Relaxed structures: Fm-3m TiN(100) on F-43m TiCoSb(100)

4 cells of TiN(100) on 2 of TiCoSb(100), with [01-1] along [001]; the film is strained by −2.4% and −2.4% in the plane and +1.0% along its normal. The learned potential PET-MAD placed the film on the substrate, for up to three pairs of terminations. DFT then relaxed up to 6 Å on each side of the interface, with the rest of the substrate held and the rest of the film rigid, and the same atoms of each slab alone.

The interface (16 Co, 24 N, 16 Sb and 40 Ti atoms), relaxed in r2SCAN+rVV10:
96
Lattice="4.1292 4.1292 0 -4.1292 4.1292 0 0 0 50.4" pbc="T T F"
Co 0.001 6.198 7.493
Sb -0.003 0.21 8.525
Sb -0.001 3.927 8.531
Ti -1.872 6.199 8.78
Ti 1.872 6.199 8.778
Co -2.065 4.131 10.12
Co 2.064 4.13 10.12
Ti 0.001 0 11.528
Ti 0.001 4.132 11.529
Sb 2.065 2.064 11.6
Sb 2.061 6.194 11.599
Co 0 2.065 13.022
Co 0 6.194 13.022
Sb 0 0 14.482
Ti -2.065 2.065 14.482
Ti 2.065 2.065 14.482
Sb 0 4.129 14.482
Co -2.065 4.129 15.942
Co 2.065 4.129 15.942
Ti 0 0 17.402
Sb -2.065 2.065 17.402
Sb 2.065 2.065 17.402
Ti 0 4.129 17.402
Co 0 2.065 18.862
Co 0 6.194 18.862
Sb 0 0 20.322
Ti -2.065 2.065 20.322
Ti 2.065 2.065 20.322
Sb 0 4.129 20.322
Co -2.065 4.129 21.781
Co 2.065 4.129 21.781
Ti 0 0 23.241
Sb -2.065 2.065 23.241
Sb 2.065 2.065 23.241
Ti 0 4.129 23.241
Co 0 2.065 24.701
Co 0 6.194 24.701
Sb -0.003 4.132 26.136
Sb 4.127 4.126 26.136
Ti -2.06 2.064 26.185
Ti 2.056 2.064 26.186
Co -2.068 4.129 27.615
Co 2.061 4.128 27.615
Ti -0.006 0.105 28.99
Ti -0.006 4.023 28.99
Sb -1.961 6.193 29.153
Sb 1.948 6.193 29.151
Co -0.008 2.063 30.402
Ti 2.063 2.063 32.125
Ti 2.044 6.192 32.125
N -0.011 2.063 32.247
N -2.076 4.127 32.245
N 2.053 4.128 32.245
Ti -0.012 4.158 32.232
N -0.011 6.192 32.194
Ti -0.011 8.226 32.232
Ti -0.012 2.062 34.307
N 2.053 2.063 34.282
Ti -2.077 4.127 34.346
N -0.012 4.126 34.294
Ti 2.052 4.127 34.346
N 4.117 4.128 34.294
N 2.052 6.192 34.281
Ti -0.012 6.192 34.363
Ti 2.053 2.063 36.449
Ti -0.012 4.126 36.44
Ti 4.117 4.129 36.44
Ti 2.052 6.192 36.449
N -0.012 2.063 36.462
N -2.077 4.127 36.489
N 2.053 4.127 36.489
N -0.012 6.192 36.487
Ti -0.012 2.064 38.623
N 2.054 2.063 38.59
Ti -2.076 4.128 38.623
N -0.011 4.127 38.59
Ti 2.053 4.128 38.623
N 4.118 4.127 38.59
Ti -0.012 6.193 38.623
N 2.054 6.192 38.59
N -0.013 2.061 40.738
Ti 2.05 2.061 40.715
N -2.078 4.125 40.738
Ti -0.015 4.125 40.715
N 2.052 4.125 40.738
Ti 4.115 4.125 40.715
N -0.013 6.19 40.738
Ti 2.05 6.19 40.715
Ti -0.013 2.061 42.742
Ti -2.077 4.125 42.742
Ti 2.052 4.125 42.742
Ti -0.012 6.19 42.742
N 2.053 2.063 42.954
N -0.012 4.127 42.954
N 4.117 4.127 42.954
N 2.053 6.192 42.954

The strained slab of Fm-3m TiN(100) alone (24 N and 24 Ti atoms), relaxed in r2SCAN+rVV10:
48
Lattice="4.1292 4.1292 0 -4.1292 4.1292 0 0 0 24" pbc="T T F"
N -0.013 2.064 6.605
N -2.078 4.128 6.605
N 2.051 4.128 6.605
N -0.013 6.193 6.605
Ti 2.051 2.064 6.798
Ti -0.013 4.128 6.798
Ti 4.116 4.128 6.798
Ti 2.051 6.193 6.798
Ti -0.013 2.064 8.832
N 2.051 2.064 8.786
Ti -2.078 4.129 8.832
N -0.013 4.128 8.786
Ti 2.051 4.128 8.831
N 4.116 4.128 8.786
Ti -0.013 6.193 8.831
N 2.051 6.193 8.786
Ti 2.051 2.064 10.886
Ti -0.013 4.128 10.886
Ti 4.116 4.128 10.886
Ti 2.052 6.193 10.886
N -0.013 2.064 10.962
N -2.078 4.128 10.962
N 2.052 4.128 10.962
N -0.013 6.193 10.962
Ti -0.013 2.065 13.086
N 2.052 2.063 13.053
Ti -2.078 4.129 13.086
N -0.012 4.128 13.053
Ti 2.052 4.129 13.086
N 4.117 4.128 13.053
Ti -0.013 6.194 13.086
N 2.052 6.193 13.053
N -0.014 2.062 15.2
Ti 2.049 2.062 15.177
N -2.079 4.126 15.2
Ti -0.016 4.126 15.177
N 2.05 4.126 15.2
Ti 4.113 4.126 15.177
N -0.014 6.191 15.2
Ti 2.049 6.191 15.177
Ti -0.014 2.062 17.205
Ti -2.079 4.126 17.205
Ti 2.051 4.126 17.205
Ti -0.014 6.191 17.205
N 2.051 2.064 17.416
N -0.013 4.128 17.416
N 4.116 4.128 17.416
N 2.051 6.193 17.416
